Relaxed structures from a DFT study of an adatom of Cl on free-standing monolayer 1T-ZrSe2

They can include metastable forms and reference structures, such as a clean host or a free molecule. Learned potentials proposed many of the starting structures, and made any amorphous part.

A slab (ClSe72Zr36, charge +1), relaxed in HSE06:
109
Lattice="22.7534 0 0 -11.3767 19.705 0 0 0 19" pbc="T T F"
Se 1.895 1.059 7.013
Se 5.804 1.161 6.959
Se 20.74 1.161 6.959
Se -0.024 4.387 7.012
Se 3.814 4.387 7.012
Se -1.913 7.661 7.041
Se 1.895 7.667 7.018
Se 5.704 7.661 7.041
Se -3.802 10.933 7.041
Se -0.002 10.945 7.028
Se 3.792 10.945 7.028
Se 7.592 10.933 7.042
Se 13.272 14.096 6.959
Se -5.693 14.206 7.013
Se -1.893 14.228 7.017
Se 1.895 14.231 7.028
Se 5.684 14.228 7.018
Se 9.483 14.206 7.013
Se -7.616 17.532 7.014
Se -3.774 17.53 7.013
Se 0.007 17.529 7.041
Se 3.784 17.529 7.041
Se 7.565 17.53 7.013
Se 11.406 17.531 7.013
Se 9.51 1.115 7.056
Se 13.272 1.112 7.068
Se 17.033 1.115 7.056
Se 7.617 4.394 7.055
Se 11.387 4.385 7.089
Se 15.157 4.385 7.09
Se 18.926 4.394 7.056
Se 13.272 7.649 7.09
Se 9.495 7.653 7.069
Se 17.048 7.653 7.069
Se 11.378 10.909 7.057
Se 15.165 10.909 7.056
Zr 3.977 0.106 8.43
Zr 22.566 0.106 8.429
Zr 13.272 16.205 8.43
Zr 1.895 3.289 8.531
Zr -5.683 16.416 8.532
Zr 9.474 16.417 8.532
Zr 7.656 -0.002 8.608
Zr 11.396 -0.001 8.623
Zr 15.148 -0.001 8.623
Zr 18.888 -0.002 8.608
Zr -1.932 3.346 8.608
Zr 5.723 3.346 8.607
Zr -3.803 6.585 8.624
Zr 0.007 6.579 8.577
Zr 3.783 6.579 8.577
Zr 7.593 6.585 8.624
Zr -5.679 9.834 8.624
Zr 9.469 9.834 8.624
Zr -1.89 9.855 8.593
Zr 1.895 9.857 8.591
Zr 5.681 9.855 8.593
Zr -7.549 13.074 8.608
Zr -3.779 13.136 8.577
Zr 0.004 13.133 8.591
Zr 3.787 13.133 8.591
Zr 7.569 13.136 8.578
Zr 11.339 13.074 8.609
Zr -1.89 16.407 8.577
Zr 1.895 16.412 8.593
Zr 5.681 16.407 8.578
Zr 9.498 3.294 8.65
Zr 13.272 3.289 8.661
Zr 17.046 3.294 8.651
Zr 11.381 6.565 8.661
Zr 15.163 6.565 8.661
Zr 13.272 9.831 8.651
Se -9.482 18.61 9.891
Se -0.004 2.164 10.093
Se 3.794 2.164 10.093
Se 1.895 5.452 10.127
Se -7.608 15.336 10.094
Se -3.811 15.335 10.127
Se 7.602 15.336 10.128
Se 11.399 15.335 10.095
Se -5.709 18.624 10.094
Se 9.5 18.624 10.094
Se 7.579 2.186 10.17
Se 11.376 2.176 10.207
Se 15.168 2.176 10.207
Se 18.965 2.186 10.17
Se -1.882 5.481 10.172
Se 5.673 5.48 10.171
Se 9.469 5.479 10.207
Se 13.272 5.473 10.226
Se 17.075 5.479 10.207
Se -3.779 8.765 10.183
Se 0.004 8.753 10.152
Se 3.786 8.752 10.152
Se 7.57 8.764 10.183
Se 11.365 8.763 10.207
Se 15.179 8.763 10.207
Se -1.898 12.047 10.151
Se 1.895 12.041 10.155
Se 5.688 12.047 10.152
Se 9.466 12.05 10.172
Se 13.272 12.046 10.171
Se -5.675 12.05 10.172
Se -0.007 15.323 10.151
Se 3.797 15.323 10.152
Se -1.898 18.592 10.171
Se 1.895 18.594 10.183
Se 5.688 18.593 10.172
Cl -9.484 18.61 12.041

A slab (ClSe72Zr36, net moment 1 μB), relaxed in HSE06:
109
Lattice="22.7534 0 0 -11.3767 19.705 0 0 0 19" pbc="T T F"
Se 1.896 1.105 6.778
Se 5.711 1.108 6.774
Se 9.484 1.097 6.8
Se 13.273 1.097 6.802
Se 17.062 1.097 6.8
Se 20.835 1.108 6.774
Se -0.006 4.385 6.793
Se 3.798 4.385 6.793
Se 7.587 4.381 6.8
Se 11.378 4.38 6.804
Se 15.167 4.38 6.804
Se 18.958 4.381 6.8
Se -1.898 7.665 6.801
Se 1.896 7.666 6.799
Se 5.69 7.665 6.801
Se 9.482 7.662 6.801
Se 13.273 7.662 6.804
Se 17.063 7.662 6.801
Se -3.792 10.946 6.801
Se 0 10.948 6.803
Se 3.792 10.948 6.803
Se 7.584 10.945 6.801
Se 11.377 10.944 6.8
Se 15.169 10.944 6.8
Se -5.686 14.224 6.792
Se -1.894 14.231 6.799
Se 1.896 14.231 6.803
Se 5.686 14.231 6.799
Se 9.478 14.224 6.792
Se 13.273 14.206 6.773
Se -7.576 17.511 6.778
Se -3.784 17.518 6.793
Se 0.002 17.517 6.801
Se 3.79 17.517 6.801
Se 7.577 17.518 6.793
Se 11.368 17.511 6.778
Zr 3.826 0.02 8.307
Zr 22.719 0.02 8.307
Zr 1.896 3.284 8.345
Zr -5.688 16.421 8.345
Zr 9.48 16.421 8.345
Zr 13.273 16.381 8.306
Zr 11.378 0.001 8.363
Zr 15.167 0.001 8.363
Zr -1.897 3.292 8.363
Zr 5.689 3.292 8.364
Zr 9.481 3.285 8.365
Zr 13.273 3.285 8.367
Zr 17.065 3.285 8.364
Zr -3.794 6.57 8.362
Zr 0.002 6.569 8.359
Zr 3.79 6.569 8.359
Zr 7.586 6.57 8.362
Zr 11.377 6.568 8.367
Zr 15.168 6.568 8.367
Zr -5.688 9.851 8.362
Zr -1.896 9.853 8.364
Zr 1.896 9.853 8.365
Zr 5.688 9.853 8.364
Zr 9.48 9.851 8.362
Zr 13.273 9.852 8.364
Zr -7.579 13.132 8.363
Zr -3.791 13.138 8.359
Zr 0 13.137 8.365
Zr 3.792 13.137 8.365
Zr 7.583 13.138 8.359
Zr 11.371 13.132 8.363
Zr -1.896 16.419 8.359
Zr 1.896 16.421 8.364
Zr 5.688 16.419 8.359
Zr -3.785 19.702 8.364
Zr 7.577 19.703 8.363
Se -9.48 18.611 9.845
Se 0.002 2.178 9.903
Se 3.791 2.178 9.903
Se 7.583 2.189 9.922
Se 11.376 2.189 9.926
Se 15.169 2.189 9.926
Se 18.963 2.189 9.922
Se -1.895 5.473 9.923
Se 1.896 5.468 9.917
Se 5.687 5.474 9.924
Se 9.479 5.474 9.926
Se 13.273 5.474 9.929
Se 17.066 5.474 9.926
Se -3.793 8.758 9.925
Se 0 8.756 9.924
Se 3.792 8.756 9.924
Se 7.585 8.758 9.925
Se 11.376 8.759 9.926
Se 15.169 8.759 9.926
Se -5.688 12.044 9.923
Se -1.898 12.043 9.924
Se 1.896 12.042 9.927
Se 5.69 12.043 9.924
Se 9.48 12.044 9.923
Se 13.273 12.044 9.921
Se -7.594 15.334 9.903
Se -3.797 15.329 9.917
Se -0.002 15.327 9.924
Se 3.794 15.327 9.924
Se 7.59 15.329 9.917
Se 11.387 15.334 9.903
Se -5.7 18.615 9.903
Se -1.897 18.609 9.924
Se 1.896 18.611 9.926
Se 5.689 18.61 9.923
Se 9.492 18.615 9.903
Cl -9.477 18.612 12.227

A slab (ClSe72Zr36, net moment 1 μB), relaxed in HSE06:
109
Lattice="22.7534 0 0 -11.3767 19.705 0 0 0 19" pbc="T T F"
Se 9.458 1.082 6.904
Se 13.295 1.082 6.902
Se 7.54 4.346 6.925
Se 15.214 4.346 6.921
Se 11.376 4.364 6.875
Se -1.878 7.63 6.914
Se 1.881 7.63 6.916
Se 5.671 7.647 6.887
Se 17.083 7.648 6.883
Se 9.475 7.659 6.863
Se 13.279 7.659 6.861
Se 0.001 10.94 6.853
Se 3.792 10.949 6.858
Se -3.79 10.95 6.857
Se 7.585 10.969 6.879
Se 11.377 10.995 6.899
Se 15.169 10.971 6.878
Se -1.904 14.239 6.861
Se 1.905 14.238 6.86
Se -5.706 14.267 6.921
Se 5.706 14.266 6.919
Se -3.827 17.517 6.934
Se 0 17.511 6.875
Se 3.828 17.516 6.931
Se 5.609 1.067 7.049
Se 17.145 1.066 7.045
Se 3.735 4.323 7.04
Se 19.02 4.322 7.035
Se 9.495 14.313 7.02
Se 13.26 14.313 7.021
Se 0.002 4.313 7.094
Se -7.634 17.552 7.1
Se 7.636 17.551 7.097
Se 1.684 0.969 7.541
Se 21.071 0.969 7.537
Se 11.377 17.777 7.533
Zr 9.481 3.282 8.45
Zr 13.274 3.282 8.446
Zr 7.581 6.57 8.433
Zr 11.377 6.569 8.424
Zr 15.174 6.57 8.431
Zr -5.688 9.854 8.421
Zr -1.897 9.854 8.424
Zr 1.899 9.854 8.424
Zr 5.689 9.854 8.423
Zr 9.48 9.854 8.419
Zr 13.274 9.854 8.417
Zr -3.792 13.138 8.43
Zr 0.001 13.14 8.407
Zr 3.794 13.138 8.431
Zr -1.897 16.424 8.447
Zr 1.899 16.424 8.444
Zr 0 19.702 8.44
Zr -3.784 6.564 8.485
Zr 0.001 6.571 8.537
Zr 3.785 6.565 8.491
Zr -7.584 13.145 8.482
Zr 7.586 13.146 8.48
Zr 11.377 13.14 8.55
Zr 5.693 16.423 8.549
Zr -3.8 19.701 8.505
Zr 3.8 19.701 8.503
Zr 5.689 3.285 8.578
Zr 17.066 3.284 8.573
Zr -5.692 16.424 8.552
Zr -1.893 3.286 8.734
Zr 1.894 3.286 8.736
Zr -9.478 16.421 8.723
Zr 9.479 16.422 8.723
Zr 3.793 0 8.757
Zr 18.961 -0.001 8.752
Zr -0.001 0.012 9.717
Se 11.378 2.188 10.008
Se 9.49 5.484 9.996
Se 13.265 5.483 9.993
Se -3.796 8.801 10.004
Se 0 8.824 10.021
Se 3.796 8.803 10.007
Se 7.586 8.763 9.989
Se 11.378 8.752 9.982
Se 15.169 8.763 9.986
Se -5.66 12.021 10.005
Se -1.885 12.049 9.983
Se 1.886 12.049 9.983
Se 5.662 12.022 10.006
Se 9.457 11.994 10.04
Se 13.296 11.993 10.04
Se -3.74 15.292 10.034
Se 0.001 15.309 9.993
Se 3.741 15.293 10.033
Se -1.86 18.594 10.026
Se 1.862 18.594 10.024
Se 7.639 2.193 10.07
Se 15.117 2.193 10.066
Se 5.717 5.527 10.06
Se 17.038 5.526 10.055
Se -1.927 5.622 10.148
Se 7.486 15.228 10.149
Se 1.926 5.623 10.152
Se -7.486 15.228 10.151
Se 11.377 15.209 10.227
Se -5.553 18.565 10.166
Se 5.554 18.566 10.163
Se 3.884 2.251 10.255
Se 18.871 2.251 10.25
Se 0 2.639 10.459
Se -9.118 18.389 10.455
Se 9.117 18.389 10.453
Cl -0.003 0.026 12.147

A slab (ClSe72Zr36, charge -1), relaxed in r2SCAN+rVV10:
109
Lattice="22.7573 0 0 -11.3786 19.7084 0 0 0 19" pbc="T T F"
Se 11.377 4.372 6.85
Se 13.281 7.671 6.849
Se 9.459 1.083 6.88
Se 13.293 1.083 6.876
Se 7.542 4.355 6.899
Se 15.214 4.356 6.893
Se -1.878 7.64 6.915
Se 1.88 7.639 6.917
Se 5.668 7.654 6.879
Se 9.474 7.67 6.851
Se 17.088 7.656 6.875
Se 0 10.944 6.863
Se -3.787 10.955 6.864
Se 3.787 10.953 6.863
Se 7.585 10.974 6.878
Se 11.378 11.001 6.899
Se 15.171 10.976 6.879
Se -1.905 14.239 6.865
Se 1.902 14.239 6.863
Se -5.705 14.264 6.922
Se 5.704 14.262 6.917
Se -3.826 17.518 6.922
Se -0.002 17.512 6.864
Se 3.824 17.517 6.915
Se 5.618 1.071 7.015
Se 17.138 1.07 7.006
Se 3.737 4.333 7.012
Se 19.022 4.333 7.007
Se 9.496 14.307 7.012
Se 13.261 14.309 7.015
Se 0.002 4.329 7.066
Se -7.631 17.546 7.072
Se 7.632 17.544 7.065
Se 1.684 0.972 7.495
Se 21.073 0.974 7.488
Se 11.38 17.765 7.495
Zr 11.379 -0.001 8.421
Zr 9.479 3.282 8.423
Zr 13.276 3.282 8.419
Zr 7.581 6.571 8.423
Zr 11.378 6.571 8.405
Zr 15.175 6.571 8.419
Zr -5.687 9.856 8.42
Zr -1.897 9.855 8.439
Zr 1.896 9.854 8.439
Zr 5.687 9.856 8.421
Zr 9.479 9.858 8.423
Zr 13.277 9.859 8.422
Zr -3.794 13.141 8.442
Zr 0 13.14 8.417
Zr 3.793 13.141 8.439
Zr -1.898 16.425 8.442
Zr 1.896 16.425 8.439
Zr 17.07 3.284 8.54
Zr -3.783 6.566 8.481
Zr -0.001 6.567 8.537
Zr 3.783 6.567 8.486
Zr -7.583 13.149 8.488
Zr 7.583 13.149 8.486
Zr 11.379 13.144 8.549
Zr -5.695 16.428 8.544
Zr 5.693 16.428 8.536
Zr -3.8 19.702 8.489
Zr 3.801 19.703 8.481
Zr 5.685 3.283 8.55
Zr 3.791 0.002 8.704
Zr 18.968 0.002 8.695
Zr -1.896 3.282 8.696
Zr 1.896 3.285 8.698
Zr 9.482 16.424 8.698
Zr 13.272 16.425 8.703
Zr 0.001 0 9.691
Se 7.637 2.197 10.047
Se 11.38 2.193 9.985
Se 15.121 2.196 10.039
Se 5.718 5.519 10.046
Se 9.492 5.482 9.978
Se 13.266 5.481 9.975
Se 17.038 5.516 10.039
Se 11.378 8.748 9.978
Se -3.801 8.794 10.009
Se 0 8.816 10.03
Se 3.799 8.796 10.011
Se 7.586 8.76 9.986
Se 15.17 8.758 9.985
Se -5.663 12.02 10.013
Se -1.886 12.05 9.996
Se 5.662 12.022 10.011
Se 9.459 11.998 10.045
Se 13.296 11.997 10.046
Se 1.886 12.051 9.994
Se -3.744 15.301 10.035
Se 0.001 15.318 9.996
Se 3.745 15.302 10.03
Se -1.862 18.604 10.013
Se 1.863 18.604 10.009
Se -1.93 5.603 10.138
Se 1.926 5.602 10.141
Se -7.493 15.239 10.146
Se 7.491 15.241 10.141
Se -5.565 18.579 10.146
Se 5.563 18.579 10.138
Se 3.881 2.244 10.223
Se 18.876 2.241 10.215
Se 11.377 15.227 10.223
Se -0.001 2.612 10.421
Se -9.119 18.404 10.427
Se 9.117 18.405 10.42
Cl -0.004 0.003 12.151

A slab (ClSe72Zr36, charge -1), relaxed in HSE06:
109
Lattice="22.7534 0 0 -11.3767 19.705 0 0 0 19" pbc="T T F"
Se 11.376 4.369 6.845
Se 9.471 7.669 6.845
Se 13.28 7.668 6.842
Se 9.457 1.082 6.876
Se 13.296 1.081 6.878
Se 7.538 4.354 6.896
Se 15.215 4.351 6.897
Se -1.878 7.632 6.917
Se 1.876 7.633 6.918
Se 17.088 7.649 6.873
Se 5.664 7.651 6.876
Se 0 10.939 6.854
Se -3.786 10.952 6.853
Se 3.786 10.952 6.858
Se 7.582 10.976 6.876
Se 11.374 11.002 6.894
Se 15.168 10.975 6.87
Se -1.904 14.237 6.853
Se 1.904 14.237 6.856
Se -5.706 14.265 6.914
Se 5.705 14.265 6.92
Se -3.829 17.516 6.916
Se 0 17.51 6.858
Se 3.829 17.516 6.921
Se 5.612 1.069 7.02
Se 17.14 1.067 7.026
Se 3.729 4.328 7.021
Se 19.022 4.326 7.024
Se 9.492 14.313 7.022
Se 13.256 14.313 7.019
Se -0.002 4.32 7.085
Se -7.637 17.546 7.082
Se 7.634 17.547 7.089
Se 1.678 0.971 7.522
Se 21.072 0.97 7.526
Se 11.374 17.767 7.524
Zr 11.376 -0.002 8.414
Zr 9.478 3.281 8.415
Zr 13.273 3.281 8.416
Zr 7.579 6.57 8.415
Zr 11.376 6.569 8.394
Zr 15.173 6.57 8.413
Zr -5.687 9.854 8.407
Zr -1.897 9.853 8.428
Zr 1.895 9.852 8.43
Zr 5.685 9.854 8.414
Zr 9.477 9.857 8.414
Zr 13.275 9.857 8.41
Zr -3.794 13.138 8.427
Zr -0.001 13.137 8.403
Zr 3.792 13.138 8.432
Zr -1.899 16.422 8.429
Zr 1.895 16.422 8.432
Zr 5.684 3.283 8.547
Zr -3.783 6.565 8.484
Zr -0.001 6.565 8.54
Zr 3.781 6.565 8.485
Zr -7.583 13.147 8.479
Zr 7.581 13.147 8.487
Zr 11.376 13.141 8.546
Zr -5.695 16.424 8.537
Zr 5.691 16.424 8.545
Zr -3.801 19.699 8.484
Zr 3.799 19.699 8.489
Zr 17.067 3.283 8.551
Zr 3.789 0.001 8.716
Zr 18.962 0.001 8.725
Zr -1.896 3.283 8.722
Zr 1.894 3.284 8.718
Zr -9.483 16.422 8.717
Zr 9.48 16.422 8.721
Zr 0 0.001 9.711
Se 7.638 2.196 10.038
Se 11.375 2.191 9.976
Se 15.112 2.196 10.042
Se 5.72 5.519 10.039
Se 9.491 5.481 9.966
Se 13.261 5.482 9.965
Se 17.031 5.521 10.039
Se 11.377 8.747 9.964
Se -3.801 8.798 9.998
Se -0.002 8.819 10.022
Se 3.798 8.797 10.002
Se 7.585 8.759 9.975
Se 15.168 8.759 9.971
Se -5.66 12.017 9.996
Se -1.887 12.049 9.979
Se 1.883 12.049 9.981
Se 5.657 12.017 10.003
Se 9.458 11.992 10.038
Se 13.296 11.992 10.034
Se -3.741 15.296 10.02
Se -0.002 15.313 9.981
Se 3.738 15.296 10.025
Se -1.862 18.598 10.001
Se 1.857 18.598 10.004
Se -1.93 5.611 10.145
Se 1.927 5.608 10.144
Se -7.485 15.23 10.141
Se 7.484 15.231 10.147
Se -5.558 18.571 10.142
Se 5.554 18.572 10.149
Se 3.888 2.246 10.227
Se 18.864 2.247 10.233
Se 11.377 15.214 10.228
Se 0 2.616 10.441
Se -9.112 18.398 10.439
Se 9.112 18.398 10.444
Cl 0.001 0.001 12.158

A slab (ClSe72Zr36, charge -2, net moment 1 μB), relaxed in r2SCAN+rVV10:
109
Lattice="22.7573 0 0 -11.3786 19.7084 0 0 0 19" pbc="T T F"
Se 7.572 4.347 7.335
Se 11.384 4.347 7.333
Se 5.649 7.679 7.333
Se 9.478 7.669 7.276
Se 13.311 7.679 7.34
Se 7.555 10.98 7.332
Se 11.403 10.982 7.341
Se 9.479 1.034 7.423
Se 3.796 4.388 7.426
Se 15.162 4.389 7.432
Se 3.733 10.986 7.423
Se 15.225 10.986 7.426
Se 9.48 14.23 7.432
Se 5.606 1.033 7.516
Se 13.348 1.035 7.516
Se 1.796 7.633 7.516
Se 17.159 7.635 7.521
Se -3.762 10.95 7.517
Se -0.04 10.95 7.505
Se -1.903 14.238 7.508
Se -5.679 14.271 7.516
Se 1.88 14.271 7.509
Se 5.669 14.337 7.515
Se 13.29 14.338 7.522
Se -3.818 17.494 7.507
Se 0.018 17.496 7.511
Se -1.898 7.61 7.647
Se -7.641 17.553 7.649
Se 3.841 17.552 7.64
Se 1.68 0.982 7.897
Se 17.281 0.981 7.895
Se -0.212 4.257 7.897
Se 19.172 4.262 7.895
Se 7.589 17.77 7.897
Se 11.374 17.766 7.897
Se 20.86 1.1 8.278
Zr 9.478 3.286 8.905
Zr 7.585 6.576 8.853
Zr 11.367 6.575 8.853
Zr 5.682 9.858 8.905
Zr 9.476 9.852 8.853
Zr 13.274 9.859 8.906
Zr 7.584 -0.001 9.031
Zr 1.959 3.327 9.039
Zr 5.714 3.29 8.982
Zr 13.245 3.289 8.985
Zr 17.003 3.324 9.036
Zr 3.804 6.596 8.982
Zr 15.156 6.594 8.988
Zr -5.682 9.862 9.039
Zr 1.89 9.862 9.031
Zr 7.568 13.117 8.985
Zr 11.388 13.121 8.988
Zr -7.581 13.152 9.04
Zr 3.785 13.15 9.034
Zr 9.477 16.353 9.038
Zr 0.001 19.705 9.035
Zr -1.893 9.841 9.131
Zr -3.788 13.148 9.079
Zr 0 13.147 9.078
Zr -5.708 16.443 9.132
Zr -1.896 16.428 9.078
Zr 1.91 16.437 9.131
Zr 3.777 0.038 9.232
Zr 15.184 0.033 9.228
Zr 0.019 6.548 9.231
Zr 18.945 6.547 9.233
Zr 5.72 16.426 9.228
Zr 13.237 16.429 9.236
Zr 19.054 0.058 9.976
Zr 22.667 0.06 9.975
Zr 20.862 3.187 9.974
Se 9.481 5.507 10.434
Se 7.608 8.75 10.433
Se 11.354 8.751 10.439
Se 7.632 2.229 10.543
Se 11.333 2.229 10.539
Se 5.757 5.519 10.494
Se 13.208 5.519 10.495
Se 3.844 8.79 10.544
Se 15.116 8.786 10.539
Se 5.695 11.994 10.541
Se 9.482 11.971 10.495
Se 13.265 11.991 10.54
Se -5.704 12.041 10.617
Se 1.914 12.041 10.613
Se -1.896 18.639 10.613
Se 3.942 2.271 10.669
Se 15.023 2.27 10.668
Se 2.037 5.573 10.669
Se 16.929 5.569 10.668
Se -3.831 8.827 10.702
Se 0.041 8.825 10.695
Se -1.896 12.07 10.659
Se 7.576 15.168 10.669
Se 11.385 15.169 10.67
Se -7.55 15.27 10.702
Se -3.775 15.325 10.657
Se -0.016 15.325 10.663
Se 3.761 15.271 10.695
Se -5.617 18.625 10.696
Se 1.825 18.623 10.696
Se 18.438 2.499 11.044
Se -1.896 5.653 10.969
Se 9.481 18.013 11.045
Se -9.333 18.534 10.97
Se 5.539 18.533 10.966
Se 0.528 2.502 11.051
Cl 20.861 1.103 11.724

A slab (ClSe72Zr36, charge -2, net moment 1 μB), relaxed in r2SCAN+rVV10:
109
Lattice="22.7573 0 0 -11.3786 19.7084 0 0 0 19" pbc="T T F"
Se 11.378 4.373 6.839
Se 9.472 7.671 6.842
Se 13.281 7.669 6.839
Se -0.002 10.943 6.839
Se 3.785 10.955 6.848
Se -1.908 14.242 6.846
Se 1.902 14.241 6.839
Se 9.46 1.087 6.867
Se 13.294 1.087 6.873
Se 7.541 4.356 6.892
Se 15.212 4.357 6.897
Se -1.881 7.637 6.906
Se 1.875 7.637 6.909
Se 5.668 7.653 6.861
Se 17.085 7.653 6.872
Se -3.791 10.955 6.85
Se 7.585 10.975 6.86
Se 11.377 11.001 6.89
Se 15.169 10.974 6.866
Se -5.708 14.265 6.905
Se 5.704 14.268 6.909
Se -3.828 17.521 6.905
Se -0.003 17.517 6.851
Se 3.826 17.521 6.907
Se 5.615 1.072 7.007
Se 17.138 1.073 7.011
Se 3.733 4.333 7.005
Se 19.018 4.332 7.009
Se 9.493 14.311 7.004
Se 13.259 14.311 7.006
Se -0.003 4.327 7.07
Se -7.634 17.548 7.068
Se 7.631 17.55 7.071
Se 1.685 0.98 7.494
Se 21.069 0.976 7.497
Se 11.374 17.76 7.493
Zr 11.378 0.001 8.414
Zr 9.482 3.288 8.417
Zr 13.273 3.286 8.423
Zr 7.581 6.574 8.416
Zr 11.375 6.573 8.4
Zr 15.171 6.572 8.422
Zr -5.689 9.855 8.412
Zr -1.895 9.857 8.425
Zr 1.898 9.856 8.421
Zr 5.687 9.856 8.41
Zr 9.477 9.857 8.415
Zr 13.274 9.854 8.416
Zr -3.791 13.139 8.423
Zr 0.002 13.139 8.399
Zr 3.793 13.139 8.422
Zr -1.895 16.424 8.424
Zr 1.895 16.423 8.426
Zr 5.689 3.286 8.541
Zr 17.068 3.286 8.549
Zr -3.787 6.571 8.481
Zr 0 6.571 8.533
Zr 3.789 6.575 8.48
Zr -7.583 13.143 8.479
Zr 7.579 13.14 8.479
Zr 11.378 13.139 8.54
Zr -5.694 16.426 8.531
Zr 5.689 16.425 8.535
Zr -3.795 19.706 8.479
Zr 3.794 19.704 8.482
Zr 3.793 0.005 8.702
Zr 18.961 0.001 8.707
Zr -1.898 3.289 8.705
Zr 1.901 3.295 8.703
Zr 9.477 16.414 8.702
Zr 13.27 16.421 8.699
Zr -0.002 0.003 9.68
Se 7.638 2.196 10.044
Se 11.379 2.191 9.982
Se 15.118 2.195 10.048
Se 5.721 5.518 10.039
Se 9.491 5.483 9.98
Se 13.265 5.482 9.976
Se 17.038 5.52 10.047
Se 11.377 8.749 9.979
Se -3.799 8.798 10.006
Se 0.001 8.818 10.02
Se 3.799 8.799 10.008
Se 7.588 8.759 9.978
Se 15.171 8.761 9.981
Se -5.661 12.021 10.001
Se 5.66 12.021 10.008
Se 9.462 11.997 10.038
Se 13.296 11.998 10.042
Se -1.885 12.052 9.984
Se 1.887 12.051 9.978
Se -3.742 15.3 10.019
Se 0 15.317 9.985
Se 3.744 15.3 10.021
Se -1.862 18.602 10.002
Se 1.861 18.601 10.007
Se -1.929 5.603 10.14
Se 1.929 5.606 10.143
Se -7.491 15.237 10.138
Se 7.49 15.236 10.143
Se -5.563 18.579 10.138
Se 5.563 18.578 10.141
Se 3.886 2.241 10.221
Se 18.874 2.244 10.225
Se 11.382 15.222 10.22
Se 0.001 2.609 10.425
Se -9.126 18.408 10.419
Se 9.123 18.405 10.425
Cl 0.001 0.005 12.161

A slab (ClSe72Zr36, charge +1, net moment 2 μB), relaxed in HSE06:
109
Lattice="22.7534 0 0 -11.3767 19.705 0 0 0 19" pbc="T T F"
Se 0.001 10.94 6.85
Se -1.905 14.24 6.85
Se 9.457 1.087 6.889
Se 13.297 1.087 6.889
Se 7.534 4.352 6.92
Se 11.376 4.371 6.866
Se 15.218 4.352 6.919
Se -1.877 7.629 6.921
Se 1.878 7.63 6.922
Se 5.668 7.65 6.889
Se 17.086 7.649 6.887
Se 9.472 7.67 6.866
Se 13.281 7.67 6.865
Se -3.79 10.951 6.856
Se 3.791 10.951 6.859
Se 7.588 10.976 6.889
Se 11.376 11.007 6.918
Se 15.165 10.976 6.887
Se 1.907 14.24 6.851
Se -5.71 14.268 6.92
Se 5.711 14.268 6.923
Se -3.832 17.521 6.922
Se 0.001 17.516 6.858
Se 3.834 17.52 6.923
Se 17.152 1.068 7.048
Se 19.03 4.321 7.048
Se 9.499 14.323 7.049
Se 13.254 14.324 7.049
Se 5.601 1.068 7.05
Se 0.002 4.309 7.116
Se 3.724 4.321 7.05
Se -7.648 17.555 7.116
Se 7.649 17.554 7.115
Se 1.677 0.97 7.564
Se 21.08 0.971 7.561
Se 11.378 17.774 7.563
Zr 11.377 0.004 8.423
Zr 9.48 3.286 8.437
Zr 13.274 3.286 8.436
Zr 7.583 6.571 8.436
Zr 11.377 6.571 8.416
Zr 15.171 6.57 8.435
Zr -5.688 9.854 8.42
Zr -1.897 9.855 8.426
Zr 1.898 9.855 8.428
Zr 5.689 9.854 8.423
Zr 9.48 9.857 8.435
Zr 13.274 9.856 8.435
Zr -3.793 13.139 8.425
Zr 0.001 13.14 8.397
Zr 3.794 13.139 8.429
Zr -1.896 16.426 8.427
Zr 1.897 16.426 8.429
Zr 7.578 0 8.495
Zr 15.176 0 8.495
Zr -3.786 6.566 8.494
Zr 0 6.572 8.546
Zr 3.786 6.566 8.496
Zr -7.584 13.145 8.493
Zr 7.585 13.145 8.495
Zr -5.689 16.423 8.545
Zr 5.691 16.424 8.548
Zr 5.688 3.286 8.577
Zr 17.066 3.286 8.575
Zr 11.377 13.14 8.575
Zr 3.796 -0.002 8.772
Zr 18.961 0 8.767
Zr -1.893 3.292 8.767
Zr 1.895 3.292 8.771
Zr -9.475 16.421 8.769
Zr 9.478 16.422 8.767
Zr 0.003 0.005 9.737
Se 11.377 2.187 9.997
Se 9.491 5.482 9.992
Se 13.263 5.483 9.992
Se 11.377 8.748 9.991
Se -3.794 8.804 10.011
Se -0.001 8.829 10.029
Se 3.794 8.804 10.013
Se 7.58 8.762 9.996
Se 15.174 8.763 9.995
Se -5.651 12.021 10.01
Se 5.653 12.021 10.013
Se -1.882 12.053 9.981
Se 1.882 12.053 9.983
Se -3.733 15.294 10.028
Se 0 15.313 9.983
Se 3.734 15.295 10.03
Se -1.857 18.593 10.013
Se 1.858 18.594 10.013
Se 7.643 2.192 10.063
Se 15.111 2.192 10.062
Se 5.718 5.527 10.063
Se 17.036 5.527 10.062
Se 9.452 11.993 10.062
Se 13.303 11.993 10.061
Se -1.928 5.63 10.166
Se 1.927 5.631 10.167
Se -7.467 15.224 10.166
Se 7.47 15.226 10.166
Se -5.54 18.562 10.167
Se 5.543 18.565 10.166
Se 3.895 2.251 10.267
Se 18.86 2.251 10.264
Se 11.377 15.21 10.266
Se -0.001 2.638 10.485
Se -9.096 18.389 10.486
Se 9.101 18.393 10.482
Cl 0.005 0.008 12.15
